Relaxed surfaces of GaFe2V3O12 (Cmcm)

Miller indices refer to the conventional cell with roughly a = 5.6 Å, b = 8.2 Å, c = 18.4 Å. A slab's termination, or an adsorbate's site, needn't be the most stable one. Unless it was free, the lattice is the bulk crystal's, which may come from another functional.

A (010) slab (16 Fe, 8 Ga, 96 O and 24 V atoms), relaxed in r2SCAN+U:
144
Lattice="5.598 0 0 0 18.4033 0 0 0 31.0386" pbc="T T F"
O 1.42 4.648 7.381
O 4.178 4.648 7.381
O 1.428 10.758 7.369
O 4.17 10.758 7.369
O 1.444 16.954 7.379
O 4.154 16.954 7.379
V 2.799 4.652 8.391
V 2.799 10.754 8.393
Ga 0 16.932 8.426
V 2.799 16.952 8.419
Fe 0 4.636 8.519
Fe 0 10.819 8.488
O 0 12.525 9.317
O 0 0.104 9.41
O 0 2.939 9.374
O 2.799 3.324 9.448
O 2.799 5.983 9.446
O 0 6.31 9.406
O 0 9.139 9.373
O 2.799 12.094 9.434
O 0 15.364 9.414
O 2.799 9.44 9.462
O 2.799 15.608 9.454
O 2.799 18.27 9.485
V 0 1.533 10.278
V 0 7.74 10.279
V 0 13.909 10.253
O 1.467 7.756 11.249
O 4.131 7.756 11.249
O 1.453 13.864 11.231
O 4.145 13.864 11.231
O 1.462 1.551 11.253
O 4.136 1.551 11.253
Ga 2.799 0.038 11.386
Fe 2.799 3.119 11.376
Fe 2.799 6.188 11.368
Ga 2.799 9.273 11.369
Fe 2.799 12.304 11.359
Fe 2.799 15.426 11.375
O 1.467 4.65 11.576
O 4.131 4.65 11.576
O 1.469 10.762 11.563
O 4.129 10.762 11.563
O 1.474 16.961 11.597
O 4.124 16.961 11.597
V 0 4.649 12.582
V 0 10.771 12.574
V 0 16.952 12.596
O 2.799 0.249 13.329
O 2.799 9.069 13.31
O 2.799 12.523 13.338
O 2.799 2.906 13.366
O 2.799 6.406 13.357
O 2.799 15.193 13.354
O 0 12.115 13.538
O 0 3.314 13.56
O 0 5.991 13.553
O 0 9.452 13.572
O 0 15.602 13.555
O 0 18.27 13.595
V 2.799 1.563 14.336
V 2.799 7.753 14.32
V 2.799 13.854 14.329
O 1.32 1.554 15.337
O 4.278 1.554 15.337
O 1.319 7.761 15.318
O 4.279 7.761 15.318
O 1.322 13.855 15.326
O 4.276 13.855 15.326
Ga 0 0.057 15.53
Fe 0 3.108 15.528
Fe 0 6.203 15.517
Ga 0 9.258 15.509
Fe 0 12.31 15.511
Fe 0 15.405 15.522
O 1.322 4.653 15.713
O 4.276 4.653 15.713
O 1.32 10.755 15.702
O 4.278 10.755 15.702
O 1.319 16.963 15.72
O 4.279 16.963 15.72
V 2.799 4.652 16.709
V 2.799 10.765 16.702
V 2.799 16.955 16.719
O 0 9.068 17.444
O 0 0.251 17.466
O 0 2.914 17.501
O 0 6.401 17.484
O 0 12.515 17.479
O 0 15.192 17.486
O 2.799 3.322 17.7
O 2.799 5.991 17.685
O 2.799 9.451 17.71
O 2.799 12.108 17.672
O 2.799 15.607 17.681
O 2.799 18.27 17.728
V 0 7.75 18.443
V 0 1.569 18.465
V 0 13.851 18.456
O 1.474 7.759 19.442
O 4.124 7.759 19.442
O 1.469 1.56 19.476
O 4.129 1.56 19.476
O 1.467 13.851 19.462
O 4.131 13.851 19.462
Ga 2.799 0.071 19.67
Fe 2.799 3.103 19.68
Fe 2.799 6.224 19.664
Ga 2.799 9.24 19.652
Fe 2.799 12.32 19.663
Fe 2.799 15.39 19.671
O 1.453 4.662 19.807
O 4.145 4.662 19.807
O 1.462 10.753 19.785
O 4.136 10.753 19.785
O 1.467 16.958 19.79
O 4.131 16.958 19.79
V 0 4.708 20.786
V 0 10.734 20.761
V 0 16.942 20.76
O 2.799 0.238 21.577
O 2.799 2.893 21.604
O 0 6.163 21.625
O 2.799 6.406 21.584
O 2.799 9.068 21.553
O 0 9.306 21.628
O 2.799 12.526 21.59
O 2.799 15.184 21.593
O 0 15.512 21.632
O 0 3.323 21.722
O 0 12.141 21.664
O 0 18.341 21.665
Fe 0 13.838 22.52
Fe 0 1.618 22.55
V 2.799 1.553 22.646
Ga 0 7.73 22.612
V 2.799 7.751 22.62
V 2.799 13.854 22.647
O 1.428 1.557 23.67
O 4.17 1.557 23.67
O 1.444 7.752 23.66
O 4.154 7.752 23.66
O 1.42 13.85 23.657
O 4.178 13.85 23.657

A (010) slab (16 Fe, 8 Ga, 96 O and 24 V atoms), relaxed in r2SCAN+U:
144
Lattice="5.598 0 0 0 18.4033 0 0 0 31.2594" pbc="T T F"
O 2.799 0.269 7.285
O 2.799 8.927 7.279
O 2.799 12.467 7.374
O 2.799 15.133 7.37
O 2.799 2.921 7.484
O 2.799 6.276 7.49
V 2.799 1.523 8.274
V 2.799 7.677 8.274
V 2.799 13.801 8.263
O 1.232 1.475 9.33
O 4.366 1.475 9.33
O 1.232 7.727 9.33
O 4.366 7.727 9.33
O 1.23 13.802 9.306
O 4.368 13.802 9.306
Fe 0 2.984 9.621
O 1.27 4.601 9.638
O 4.328 4.601 9.638
Fe 0 6.218 9.621
O 1.269 10.681 9.616
O 4.329 10.681 9.616
Fe 0 12.306 9.606
Fe 0 15.299 9.607
O 1.269 16.924 9.617
O 4.329 16.924 9.617
Ga 0 0.045 9.67
Ga 0 9.157 9.669
V 2.799 4.601 10.556
V 2.799 10.69 10.563
V 2.799 16.914 10.564
O 0 12.444 11.532
O 0 15.161 11.533
O 0 0.14 11.581
O 0 2.849 11.559
O 2.799 3.283 11.583
O 2.799 5.92 11.582
O 0 6.353 11.558
O 0 9.062 11.58
O 2.799 9.404 11.61
O 2.799 12.027 11.553
O 2.799 15.578 11.553
O 2.799 18.201 11.61
V 0 1.498 12.522
V 0 7.703 12.521
V 0 13.803 12.488
O 1.493 13.802 13.426
O 4.105 13.802 13.426
O 1.501 1.496 13.46
O 4.097 1.496 13.46
O 1.501 7.706 13.459
O 4.097 7.706 13.459
Fe 2.799 12.235 13.549
Fe 2.799 15.369 13.549
Fe 2.799 3.07 13.554
Fe 2.799 6.132 13.553
Ga 2.799 9.213 13.575
Ga 2.799 18.393 13.575
O 1.486 10.7 13.749
O 4.112 10.7 13.749
O 1.487 16.905 13.749
O 4.111 16.905 13.749
O 1.478 4.601 13.765
O 4.12 4.601 13.765
V 0 10.709 14.743
V 0 16.896 14.742
V 0 4.601 14.758
O 2.799 0.181 15.531
O 2.799 9.021 15.531
O 2.799 12.462 15.527
O 2.799 15.143 15.528
O 2.799 2.853 15.555
O 2.799 6.349 15.554
O 0 3.26 15.731
O 0 5.941 15.732
O 0 9.382 15.729
O 0 12.054 15.705
O 0 15.551 15.704
O 0 18.222 15.728
V 2.799 1.508 16.517
V 2.799 7.694 16.516
V 2.799 13.802 16.502
O 1.312 1.499 17.51
O 4.286 1.499 17.51
O 1.313 7.703 17.51
O 4.285 7.703 17.51
O 1.321 13.802 17.494
O 4.277 13.802 17.494
Ga 0 0.011 17.684
Fe 0 3.034 17.711
Fe 0 6.168 17.71
Ga 0 9.191 17.684
Fe 0 12.271 17.706
Fe 0 15.334 17.705
O 1.306 4.601 17.833
O 4.292 4.601 17.833
O 1.298 10.697 17.8
O 4.3 10.697 17.8
O 1.298 16.907 17.8
O 4.3 16.907 17.8
V 2.799 10.7 18.738
V 2.799 16.905 18.738
V 2.799 4.601 18.771
O 0 0.202 19.65
O 0 8.999 19.649
O 0 2.825 19.706
O 2.799 3.242 19.726
O 2.799 5.959 19.727
O 0 6.377 19.706
O 2.799 9.341 19.679
O 2.799 12.051 19.701
O 0 12.483 19.677
O 0 15.12 19.676
O 2.799 15.554 19.7
O 2.799 18.263 19.679
V 0 1.489 20.696
V 0 7.713 20.696
V 0 13.802 20.703
O 1.53 1.479 21.643
O 4.068 1.479 21.643
O 1.53 7.722 21.643
O 4.068 7.722 21.643
Ga 2.799 9.246 21.59
Fe 2.799 12.185 21.638
O 1.529 13.803 21.621
O 4.069 13.803 21.621
Fe 2.799 15.42 21.638
Ga 2.799 18.359 21.589
Fe 2.799 3.104 21.653
Fe 2.799 6.098 21.654
O 1.567 10.677 21.93
O 4.031 10.677 21.93
O 1.567 16.928 21.929
O 4.031 16.928 21.929
O 1.569 4.601 21.953
O 4.029 4.601 21.953
V 0 4.602 22.996
V 0 10.726 22.985
V 0 16.88 22.985
O 0 12.128 23.769
O 0 15.482 23.776
O 0 3.271 23.889
O 0 5.936 23.885
O 0 9.477 23.98
O 0 18.134 23.974

A (100) slab (16 Fe, 8 Ga, 96 O and 24 V atoms), relaxed in r2SCAN+U:
144
Lattice="8.2329 0 0 0 18.4033 0 0 0 25.5985" pbc="T T F"
O 0.41 0.074 7.25
O 7.823 9.276 7.25
O 7.793 3.124 7.287
O 0.396 6.196 7.268
O 0.44 12.326 7.287
O 7.837 15.398 7.268
O 4.468 2.995 7.804
O 3.801 6.071 7.798
O 4.388 9.139 7.796
O 3.765 12.197 7.804
O 4.432 15.273 7.798
O 3.845 18.341 7.796
Ga 8.045 1.541 8.036
Ga 0.188 10.743 8.036
Fe 0.231 4.605 8.061
Fe 8.025 7.68 8.059
Fe 8.002 13.806 8.061
Fe 0.208 16.882 8.059
O 2.054 4.017 8.403
O 6.19 7.129 8.423
O 6.179 13.219 8.403
O 2.043 16.331 8.423
O 6.244 0.982 8.458
V 4.665 1.371 8.491
V 3.626 4.435 8.472
V 4.613 7.516 8.486
O 1.989 10.184 8.458
V 3.568 10.573 8.491
V 4.607 13.637 8.472
V 3.62 16.718 8.486
O 0.383 1.624 9.828
O 7.85 10.825 9.828
O 7.91 4.731 9.889
O 0.382 7.793 9.874
O 0.323 13.932 9.889
O 7.851 16.994 9.874
O 4.202 1.483 10.111
O 4.047 4.565 10.097
O 4.188 7.645 10.114
O 4.031 10.685 10.111
O 4.186 13.766 10.097
O 4.045 16.847 10.114
O 2.228 0.164 11.307
V 1.242 1.533 11.272
O 6.06 3.247 11.308
V 7.019 4.633 11.303
O 2.193 6.313 11.338
V 1.247 7.705 11.308
O 6.004 9.366 11.307
V 6.991 10.735 11.272
O 2.173 12.448 11.308
V 1.214 13.835 11.303
O 6.04 15.515 11.338
V 6.986 16.907 11.308
O 2.235 2.872 11.37
O 6.006 5.966 11.376
O 2.277 9.027 11.38
O 5.998 12.073 11.37
O 2.227 15.168 11.376
O 5.956 18.228 11.38
Fe 4.159 3.043 11.59
Fe 4.1 6.138 11.611
Ga 4.146 9.189 11.609
Fe 4.074 12.244 11.59
Fe 4.133 15.34 11.611
Ga 4.087 18.391 11.609
O 0.19 1.513 12.762
O 4.296 1.498 12.817
O 3.951 4.583 12.808
O 8.068 4.619 12.79
O 0.179 7.703 12.782
O 4.307 7.689 12.837
O 3.937 10.7 12.817
O 8.043 10.715 12.762
O 0.165 13.82 12.79
O 4.282 13.784 12.808
O 3.926 16.89 12.837
O 8.053 16.905 12.782
Ga 0.029 0.012 13.99
Fe 8.216 3.063 13.987
Fe 0.043 6.159 14.008
Ga 8.203 9.214 13.99
Fe 0.016 12.265 13.987
Fe 8.19 15.361 14.008
O 6.394 0.175 14.219
O 1.89 3.235 14.223
O 6.352 6.33 14.229
O 1.839 9.376 14.219
O 6.343 12.437 14.223
O 1.881 15.532 14.229
V 5.364 1.497 14.291
O 6.31 2.888 14.261
V 2.903 4.568 14.296
O 1.943 5.955 14.29
V 5.358 7.669 14.326
O 6.345 9.037 14.292
V 2.869 10.698 14.291
O 1.923 12.09 14.261
V 5.33 13.77 14.296
O 6.29 15.157 14.29
V 2.875 16.87 14.326
O 1.888 18.239 14.292
O 0.071 1.556 15.484
O 8.164 4.637 15.502
O 0.085 7.719 15.487
O 8.161 10.758 15.484
O 0.069 13.839 15.502
O 8.147 16.92 15.487
O 4.498 1.409 15.724
O 3.793 4.471 15.71
O 3.735 10.611 15.724
O 4.44 13.673 15.71
O 4.499 7.578 15.771
O 3.733 16.78 15.771
V 0.497 1.686 17.113
V 7.742 4.767 17.126
V 0.549 7.83 17.107
O 2.128 8.22 17.14
V 7.736 10.887 17.113
V 0.491 13.968 17.126
V 7.684 17.032 17.107
O 6.105 17.421 17.14
O 2.073 2.072 17.176
O 6.171 5.185 17.196
O 6.159 11.274 17.176
O 2.062 14.386 17.196
Fe 3.908 1.521 17.54
Fe 4.347 4.597 17.538
Fe 4.324 10.723 17.54
Fe 3.886 13.799 17.538
Ga 3.928 7.66 17.563
Ga 4.305 16.862 17.563
O 0.272 0.062 17.803
O 7.917 3.13 17.8
O 0.351 6.207 17.794
O 7.961 9.264 17.803
O 0.316 12.332 17.8
O 7.882 15.408 17.794
O 4.512 3.005 18.331
O 3.676 6.077 18.311
O 4.526 9.127 18.349
O 3.72 12.207 18.331
O 4.557 15.279 18.311
O 3.707 18.329 18.349
